Relaxed crystal structures

SrNi9P5 (P63/mmc), relaxed in r2SCAN:
{"group": "P6_3/mmc", "cell": {"a": 6.458, "c": 10.688}, "sites": [["Sr", "2a", 0, 0, 0], ["Ni", "6h", 0.2029, 0.4058, 0.25], ["Ni", "12k", 0.4642, 0.9284, 0.6077], ["P", "4f", "1/3", "2/3", 0.0611], ["P", "6h", 0.8263, 0.6526, 0.25]]}

SrPt6P2 (Pa-3), relaxed in r2SCAN:
{"group": "Pa-3", "cell": {"a": 8.516}, "sites": [["Sr", "4a", 0, 0, 0], ["Pt", "24d", 0.0772, 0.342, 0.1562], ["P", "8c", 0.305, 0.305, 0.305]]}

SrPd9P5 (P63/mmc), relaxed in r2SCAN:
{"group": "P6_3/mmc", "cell": {"a": 6.927, "c": 12.204}, "sites": [["Sr", "2a", 0, 0, 0], ["Pd", "6h", 0.1947, 0.3894, 0.25], ["Pd", "12k", 0.4685, 0.937, 0.6059], ["P", "4f", "1/3", "2/3", 0.0525], ["P", "6h", 0.8204, 0.6408, 0.25]]}

SrPd9Si2P3 (P63/mmc), relaxed in r2SCAN:
{"group": "P6_3/mmc", "cell": {"a": 7.087, "c": 11.673}, "sites": [["Sr", "2a", 0, 0, 0], ["Pd", "6h", 0.1958, 0.3916, 0.25], ["Pd", "12k", 0.4637, 0.9274, 0.608], ["Si", "4f", "1/3", "2/3", 0.0631], ["P", "6h", 0.8217, 0.6434, 0.25]]}

SrPd9As2P3 (P63/mmc), relaxed in r2SCAN:
{"group": "P6_3/mmc", "cell": {"a": 7.14, "c": 11.905}, "sites": [["Sr", "2a", 0, 0, 0], ["Pd", "6h", 0.1895, 0.379, 0.25], ["Pd", "12k", 0.4646, 0.9292, 0.611], ["As", "4f", "1/3", "2/3", 0.0607], ["P", "6h", 0.8234, 0.6468, 0.25]]}

SrPd9Sb2P3 (P63/mmc), relaxed in r2SCAN:
{"group": "P6_3/mmc", "cell": {"a": 7.501, "c": 11.393}, "sites": [["Sr", "2a", 0, 0, 0], ["Pd", "6h", 0.1797, 0.3594, 0.25], ["Pd", "12k", 0.4611, 0.9222, 0.62], ["Sb", "4f", "1/3", "2/3", 0.0674], ["P", "6h", 0.8296, 0.6592, 0.25]]}

SrPd9Bi2P3 (P63/mmc), relaxed in r2SCAN:
{"group": "P6_3/mmc", "cell": {"a": 7.656, "c": 11.4}, "sites": [["Sr", "2a", 0, 0, 0], ["Pd", "6h", 0.1719, 0.3438, 0.25], ["Pd", "12k", 0.4602, 0.9204, 0.625], ["Bi", "4f", "1/3", "2/3", 0.0703], ["P", "6h", 0.8288, 0.6576, 0.25]]}

SrPd9P3Te2 (P63/mmc), relaxed in r2SCAN:
{"group": "P6_3/mmc", "cell": {"a": 7.572, "c": 11.402}, "sites": [["Sr", "2a", 0, 0, 0], ["Pd", "6h", 0.1753, 0.3506, 0.25], ["Pd", "12k", 0.4616, 0.9232, 0.622], ["Te", "4f", "1/3", "2/3", 0.0638], ["P", "6h", 0.8311, 0.6622, 0.25]]}

SrPd9Sn2P3 (P63/mmc), relaxed in r2SCAN:
{"group": "P6_3/mmc", "cell": {"a": 7.546, "c": 11.202}, "sites": [["Sr", "2a", 0, 0, 0], ["Pd", "6h", 0.1802, 0.3604, 0.25], ["Pd", "12k", 0.4601, 0.9202, 0.6212], ["Sn", "4f", "1/3", "2/3", 0.0713], ["P", "6h", 0.8292, 0.6584, 0.25]]}

SrPt9Sb2P3 (P63/mmc), relaxed in r2SCAN:
{"group": "P6_3/mmc", "cell": {"a": 7.575, "c": 11.395}, "sites": [["Sr", "2a", 0, 0, 0], ["Pt", "6h", 0.1665, 0.333, 0.25], ["Pt", "12k", 0.4639, 0.9278, 0.6192], ["Sb", "4f", "1/3", "2/3", 0.0681], ["P", "6h", 0.8252, 0.6504, 0.25]]}

SrPd9SbP4 (P63mc), relaxed in r2SCAN:
{"group": "P6_3mc", "cell": {"a": 7.175, "c": 11.951}, "sites": [["Sr", "2a", 0, 0, 0], ["Pd", "6c", 0.1882, 0.3764, 0.2488], ["Pd", "6c", 0.4597, 0.9194, 0.6137], ["Pd", "6c", 0.4724, 0.9448, 0.8909], ["Sb", "2b", "1/3", "2/3", 0.0646], ["P", "2b", "1/3", "2/3", 0.4503], ["P", "6c", 0.823, 0.646, 0.2554]]}

Sr2Pd18Sb3P7 (P3m1), relaxed in r2SCAN:
{"group": "P3m1", "cell": {"a": 7.412, "c": 11.452}, "sites": [["Sr", "1a", 0, 0, 0], ["Sr", "1a", 0, 0, 0.5005], ["Pd", "3d", 0.1816, 0.3632, 0.252], ["Pd", "3d", 0.8173, 0.6346, 0.7474], ["Pd", "3d", 0.4582, 0.9164, 0.6132], ["Pd", "3d", 0.5321, 0.0642, 0.3851], ["Pd", "3d", 0.4616, 0.9232, 0.882], ["Pd", "3d", 0.5389, 0.0778, 0.1229], ["Sb", "1b", "1/3", "2/3", 0.07], ["P", "1b", "1/3", "2/3", 0.4476], ["Sb", "1c", "2/3", "1/3", 0.5665], ["Sb", "1c", "2/3", "1/3", 0.9358], ["P", "3d", 0.8281, 0.6562, 0.2563], ["P", "3d", 0.1717, 0.3434, 0.7493]]}

SrPd9Sb2P3 (P4mm), relaxed in r2SCAN:
{"group": "P4mm", "cell": {"a": 4.109, "c": 15.2}, "sites": [["Sr", "1a", 0, 0, 0], ["P", "1b", 0.5, 0.5, 0.0749], ["Pd", "2c", 0.5, 0, 0.16], ["Sb", "1a", 0, 0, 0.2947], ["Pd", "1b", 0.5, 0.5, 0.29], ["Pd", "2c", 0.5, 0, 0.4226], ["P", "1b", 0.5, 0.5, 0.5116], ["Pd", "2c", 0.5, 0, 0.6046], ["Sb", "1a", 0, 0, 0.7203], ["Pd", "2c", 0.5, 0, 0.8379], ["P", "1b", 0.5, 0.5, 0.9248]]}

SrPd9Sb2P3 (P-62m), relaxed in r2SCAN:
{"group": "P-62m", "cell": {"a": 9.06, "c": 3.776}, "sites": [["Sr", "1b", 0, 0, 0.5], ["Pd", "6k", 0.4195, 0.2399, 0.5], ["Pd", "3f", 0.4456, 0, 0], ["Sb", "2c", "1/3", "2/3", 0], ["P", "3f", 0.7309, 0, 0]]}
